Relaxed structures: F-43m CdTe(111)B on P-3m1 CaMg2N2(0001)

4 cells of CdTe(111)B on 7 of CaMg2N2(0001), with [1-10] along [5-4-10]; the film is strained by +1.0% and +1.0% in the plane and −0.8% along its normal. The learned potential PET-MAD placed the film on the substrate, for up to three pairs of terminations. DFT then relaxed up to 6 Å on each side of the interface, with the rest of the substrate held and the rest of the film rigid, and the same atoms of each slab alone.

The interface (21 Ca, 24 Cd, 42 Mg, 42 N and 24 Te atoms), relaxed in r2SCAN+rVV10:
153
Lattice="-1.7616 9.1534 0 -7.0463 -6.1023 0 0 0 51.84" pbc="T T F"
Mg -7.046 -2.032 6.76
Mg -3.523 -2.032 6.76
Mg -5.285 1.019 6.76
Mg -1.761 1.019 6.76
Mg -7.046 4.07 6.76
Mg -3.523 4.07 6.76
Mg -1.761 7.121 6.76
N -7.046 -4.067 7.351
N -5.284 -1.016 7.351
N -1.761 -1.016 7.351
N -7.046 2.035 7.351
N -3.522 2.035 7.351
N -5.284 5.086 7.351
N -1.761 5.086 7.351
Ca -5.278 -3.047 8.953
Ca -7.04 0.004 8.953
Ca -3.516 0.004 8.953
Ca -8.801 3.055 8.953
Ca -5.278 3.055 8.953
Ca -1.755 3.055 8.953
Ca -3.516 6.106 8.953
N -7.045 -2.035 10.579
N -3.522 -2.034 10.579
N -5.284 1.017 10.579
N -1.761 1.017 10.579
N -7.045 4.068 10.579
N -3.522 4.068 10.579
N -1.761 7.119 10.579
Mg -7.046 -4.068 11.124
Mg -5.284 -1.017 11.124
Mg -1.761 -1.017 11.124
Mg -7.046 2.034 11.124
Mg -3.522 2.034 11.124
Mg -5.284 5.085 11.124
Mg -1.761 5.085 11.124
Mg -7.046 -2.034 12.813
Mg -3.523 -2.034 12.813
Mg -5.285 1.017 12.813
Mg -1.762 1.017 12.813
Mg -7.046 4.068 12.813
Mg -3.523 4.068 12.813
Mg -1.762 7.119 12.813
N -7.046 -4.068 13.371
N -5.285 -1.017 13.371
N -1.762 -1.017 13.371
N -7.046 2.034 13.371
N -3.523 2.034 13.371
N -5.285 5.085 13.371
N -1.762 5.085 13.371
Ca -5.285 -3.051 14.988
Ca -7.046 0 14.988
Ca -3.523 0 14.988
Ca 0 0 14.988
Ca -5.285 3.051 14.988
Ca -1.762 3.051 14.988
Ca -3.523 6.102 14.988
N -7.046 -2.034 16.605
N -3.523 -2.034 16.605
N -5.285 1.017 16.605
N -1.762 1.017 16.605
N -7.046 4.068 16.605
N -3.523 4.068 16.605
N -1.762 7.119 16.605
Mg -7.046 -4.068 17.163
Mg -5.285 -1.017 17.163
Mg -1.762 -1.017 17.163
Mg -7.046 2.034 17.163
Mg -3.523 2.034 17.163
Mg -5.285 5.085 17.163
Mg -1.762 5.085 17.163
Mg -7.042 -2.029 18.853
Mg -3.521 -2.032 18.857
Mg -5.284 1.017 18.869
Mg -1.768 1.019 18.853
Mg -7.044 4.062 18.853
Mg -3.525 4.069 18.857
Mg -1.761 7.117 18.857
N -7.046 -4.068 19.386
N -5.282 -1.008 19.433
N -1.766 -1.015 19.41
N -7.04 2.027 19.432
N -3.531 2.033 19.433
N -5.284 5.081 19.409
N -1.758 5.088 19.409
Ca -5.281 -3.063 20.996
Ca -0.013 0.004 20.995
Ca -1.752 3.061 20.995
Ca -3.522 6.103 21.032
Ca -7.093 -0.022 21.054
Ca -3.48 -0.028 21.057
Ca -5.28 3.104 21.054
N -7.083 -2.046 22.542
N -1.732 0.991 22.54
N -7.038 4.107 22.536
N -3.525 -2.038 22.578
N -3.518 4.071 22.577
N -1.763 7.124 22.574
N -5.283 1.021 22.969
Mg -7.046 -4.069 23.177
Mg -1.758 -1.039 23.249
Mg -5.268 5.098 23.247
Mg -1.78 5.096 23.248
Mg -5.317 -1.22 23.273
Mg -3.329 2.109 23.273
Mg -7.205 2.166 23.269
Cd -5.287 1.019 25.126
Te -3.511 6.13 26.175
Te -6.072 -1.491 26.408
Te -2.697 1.624 26.388
Te -7.074 2.993 26.386
Cd -7.046 -4.049 27.316
Cd -3.37 -1.042 27.381
Cd -8.036 0.449 27.387
Cd -4.423 3.737 27.376
Te -7.043 -4.035 30.134
Te -3.509 -0.982 30.193
Te -7.927 0.534 30.197
Te -4.406 3.602 30.191
Cd -4.4 -3.524 31.073
Cd -0.876 -0.473 31.073
Cd -5.28 1.053 31.073
Cd -1.757 4.104 31.073
Te -4.398 -3.522 33.907
Te -0.875 -0.471 33.907
Te -5.278 1.054 33.907
Te -1.755 4.105 33.907
Cd -6.161 -1.49 34.811
Cd -2.638 1.562 34.811
Cd -7.042 3.087 34.811
Cd -3.519 6.138 34.811
Te -6.159 -1.488 37.646
Te -2.636 1.563 37.646
Te -7.04 3.088 37.646
Te -3.517 6.139 37.646
Cd -7.042 -4.032 38.549
Cd -3.519 -0.981 38.549
Cd -7.923 0.544 38.549
Cd -4.4 3.596 38.549
Te -7.04 -4.031 41.384
Te -3.517 -0.98 41.384
Te -7.921 0.546 41.384
Te -4.398 3.597 41.384
Cd -4.402 -3.537 42.321
Cd -0.859 -0.469 42.319
Cd -5.287 1.064 42.318
Cd -1.755 4.104 42.268
Te -0.604 -0.409 45.149
Te -5.46 1.272 45.149
Te -1.752 4.114 45.127
Te -4.485 -3.772 45.153
Cd -5.946 -1.438 45.164
Cd -2.708 1.368 45.163
Cd -3.653 6.309 45.163

The strained slab of F-43m CdTe(111)B alone (24 Cd and 24 Te atoms), relaxed in r2SCAN+rVV10:
48
Lattice="-1.7616 9.1534 0 -7.0463 -6.1023 0 0 0 33.6" pbc="T T F"
Cd -4.405 -3.489 6.917
Te -2.646 1.578 7.701
Te -6.115 -1.534 7.94
Te -7.018 3.198 7.924
Te -3.611 6.14 7.936
Cd -7.927 0.582 8.701
Cd -7.245 -4.044 8.946
Cd -3.462 -0.774 8.948
Cd -4.272 3.469 8.944
Te -7.926 0.561 11.56
Te -7.048 -4.016 11.746
Te -3.521 -0.961 11.748
Te -4.402 3.61 11.745
Cd -4.402 -3.505 12.594
Cd -0.879 -0.453 12.594
Cd -5.283 1.072 12.594
Cd -1.76 4.123 12.594
Te -4.4 -3.503 15.429
Te -0.877 -0.452 15.429
Te -5.281 1.073 15.429
Te -1.758 4.125 15.429
Cd -6.164 -1.47 16.332
Cd -2.64 1.581 16.332
Cd -7.044 3.106 16.332
Cd -3.521 6.157 16.332
Te -6.162 -1.469 19.167
Te -2.639 1.582 19.167
Te -7.043 3.107 19.167
Te -3.519 6.159 19.167
Cd -7.044 -4.013 20.071
Cd -3.521 -0.962 20.071
Cd -7.925 0.564 20.071
Cd -4.402 3.615 20.071
Te -7.043 -4.012 22.905
Te -3.519 -0.961 22.905
Te -7.923 0.565 22.905
Te -4.4 3.616 22.905
Cd -4.404 -3.518 23.843
Cd -0.862 -0.45 23.84
Cd -5.289 1.083 23.84
Cd -1.757 4.124 23.789
Te -1.754 4.133 26.648
Te -4.487 -3.753 26.674
Cd -5.949 -1.419 26.686
Te -0.607 -0.39 26.67
Te -5.462 1.292 26.67
Cd -2.711 1.387 26.684
Cd -3.655 6.328 26.684

The interface (21 Ca, 24 Cd, 42 Mg, 42 N and 24 Te atoms), relaxed in r2SCAN+rVV10:
153
Lattice="-1.7616 9.1534 0 -7.0463 -6.1023 0 0 0 56" pbc="T T F"
Mg -7.046 -2.032 7.25
Mg -3.523 -2.032 7.25
Mg -5.285 1.019 7.25
Mg -1.761 1.019 7.25
Mg -7.046 4.07 7.25
Mg -3.523 4.07 7.25
Mg -1.761 7.121 7.25
N -7.046 -4.067 7.841
N -5.284 -1.016 7.841
N -1.761 -1.016 7.841
N -7.046 2.035 7.841
N -3.522 2.035 7.841
N -5.284 5.086 7.841
N -1.761 5.086 7.841
Ca -5.278 -3.047 9.443
Ca -7.04 0.004 9.443
Ca -3.516 0.004 9.443
Ca -8.801 3.055 9.443
Ca -5.278 3.055 9.443
Ca -1.755 3.055 9.443
Ca -3.516 6.106 9.443
N -7.045 -2.035 11.069
N -3.522 -2.034 11.069
N -5.284 1.017 11.069
N -1.761 1.017 11.069
N -7.045 4.068 11.069
N -3.522 4.068 11.069
N -1.761 7.119 11.069
Mg -7.046 -4.068 11.614
Mg -5.284 -1.017 11.614
Mg -1.761 -1.017 11.614
Mg -7.046 2.034 11.614
Mg -3.522 2.034 11.614
Mg -5.284 5.085 11.614
Mg -1.761 5.085 11.614
Mg -7.046 -2.034 13.303
Mg -3.523 -2.034 13.303
Mg -5.285 1.017 13.303
Mg -1.762 1.017 13.303
Mg -7.046 4.068 13.303
Mg -3.523 4.068 13.303
Mg -1.762 7.119 13.303
N -7.046 -4.068 13.861
N -5.285 -1.017 13.861
N -1.762 -1.017 13.861
N -7.046 2.034 13.861
N -3.523 2.034 13.861
N -5.285 5.085 13.861
N -1.762 5.085 13.861
Ca -5.285 -3.051 15.478
Ca -7.046 0 15.478
Ca -3.523 0 15.478
Ca 0 0 15.478
Ca -5.285 3.051 15.478
Ca -1.762 3.051 15.478
Ca -3.523 6.102 15.478
N -7.046 -2.034 17.094
N -3.523 -2.034 17.094
N -5.285 1.017 17.094
N -1.762 1.017 17.094
N -7.046 4.068 17.094
N -3.523 4.068 17.094
N -1.762 7.119 17.094
Mg -7.046 -4.068 17.653
Mg -5.285 -1.017 17.653
Mg -1.762 -1.017 17.653
Mg -7.046 2.034 17.653
Mg -3.523 2.034 17.653
Mg -5.285 5.085 17.653
Mg -1.762 5.085 17.653
Mg -7.047 -2.032 19.356
Mg -3.52 -2.035 19.353
Mg -5.285 1.013 19.356
Mg -1.761 1.017 19.357
Mg -7.046 4.069 19.352
Mg -3.523 4.066 19.352
Mg -1.757 7.119 19.356
N -7.047 -4.067 19.903
N -5.282 -1.019 19.899
N -1.759 -1.016 19.903
N -7.045 2.037 19.898
N -3.523 2.033 19.903
N -5.284 5.086 19.896
N -1.764 5.085 19.899
Ca -5.288 -3.045 21.525
Ca -3.533 -0.008 21.539
Ca -8.793 3.046 21.538
Ca -5.287 3.045 21.524
Ca -1.763 3.066 21.539
Ca -3.513 6.103 21.525
Ca -7.045 0.001 21.555
N -7.06 -2.031 23.078
N -3.507 -2.039 23.083
N -5.278 1.003 23.076
N -1.76 1.017 23.148
N -7.047 4.082 23.08
N -3.531 4.06 23.082
N -1.749 7.132 23.075
Mg -7.039 -4.053 23.724
Mg -5.286 -1.031 23.75
Mg -1.75 -1.028 23.726
Mg -7.029 2.044 23.747
Mg -3.539 2.035 23.725
Mg -5.284 5.086 23.703
Mg -1.774 5.098 23.75
Te -5.213 -2.044 26.644
Te -6.106 2.636 26.641
Te -2.674 5.623 26.639
Cd -7.725 -2.004 27.84
Cd -4.87 0.447 27.834
Cd -8.439 1.686 27.825
Cd -5.251 5.123 27.788
Te -4.347 0.552 30.588
Te -0.849 3.591 30.594
Te -5.249 5.126 30.597
Te -1.734 8.193 30.581
Cd -6.112 -4.533 31.505
Cd -2.608 -1.506 31.504
Cd -7.007 0.047 31.514
Cd -3.499 3.105 31.505
Te -6.125 -4.53 34.33
Te -2.602 -1.479 34.33
Te -7.006 0.046 34.33
Te -3.483 3.098 34.33
Cd -5.244 -1.99 35.233
Cd -1.721 1.061 35.233
Cd -6.125 2.587 35.233
Cd -2.602 5.638 35.233
Te -5.244 -1.988 38.068
Te -1.721 1.063 38.068
Te -6.125 2.589 38.068
Te -2.602 5.64 38.068
Cd -4.363 0.553 38.972
Cd -0.84 3.604 38.972
Cd -5.244 5.129 38.972
Cd -1.721 8.181 38.972
Te -4.363 0.555 41.806
Te -0.84 3.606 41.806
Te -5.244 5.131 41.806
Te -1.721 8.183 41.806
Cd -6.125 -4.533 42.71
Cd -2.602 -1.481 42.71
Cd -7.006 0.044 42.71
Cd -3.483 3.095 42.71
Te -2.406 -1.705 45.398
Te -6.797 0.019 45.563
Te -3.468 2.872 45.557
Cd -2.398 5.394 45.656
Te -6.312 -4.298 45.834
Cd -6.262 2.774 45.877
Cd -4.859 -1.792 46.866
Cd -1.883 0.709 46.857
Te -3.7 -0.152 48.802

The strained slab of F-43m CdTe(111)B alone (24 Cd and 24 Te atoms), relaxed in r2SCAN+rVV10:
48
Lattice="-1.7616 9.1534 0 -7.0463 -6.1023 0 0 0 35.84" pbc="T T F"
Te -5.204 -2.042 6.841
Te -6.106 2.665 6.843
Te -2.68 5.622 6.84
Cd -7.688 -1.906 8.046
Cd -4.988 0.438 8.041
Cd -8.363 1.605 8.037
Cd -5.25 5.135 8.005
Te -4.358 0.554 10.791
Te -0.855 3.583 10.791
Te -5.254 5.128 10.826
Te -1.741 8.189 10.787
Cd -6.114 -4.537 11.702
Cd -2.618 -1.505 11.701
Cd -7.018 0.037 11.714
Cd -3.508 3.107 11.701
Te -6.131 -4.549 14.531
Te -2.608 -1.498 14.531
Te -7.012 0.027 14.531
Te -3.489 3.078 14.531
Cd -5.25 -2.009 15.435
Cd -1.727 1.042 15.435
Cd -6.131 2.568 15.435
Cd -2.608 5.619 15.435
Te -5.25 -2.007 18.27
Te -1.727 1.044 18.27
Te -6.131 2.57 18.27
Te -2.608 5.621 18.27
Cd -4.369 0.534 19.173
Cd -0.846 3.585 19.173
Cd -5.25 5.11 19.173
Cd -1.727 8.161 19.173
Te -4.369 0.536 22.008
Te -0.846 3.587 22.008
Te -5.25 5.112 22.008
Te -1.727 8.164 22.008
Cd -6.131 -4.552 22.911
Cd -2.608 -1.5 22.911
Cd -7.011 0.025 22.911
Cd -3.488 3.076 22.911
Te -2.412 -1.724 25.599
Te -6.803 0 25.765
Te -3.474 2.853 25.758
Cd -2.404 5.375 25.858
Te -6.317 -4.318 26.036
Cd -6.268 2.755 26.078
Cd -4.865 -1.811 27.067
Cd -1.888 0.69 27.058
Te -3.705 -0.171 29.003
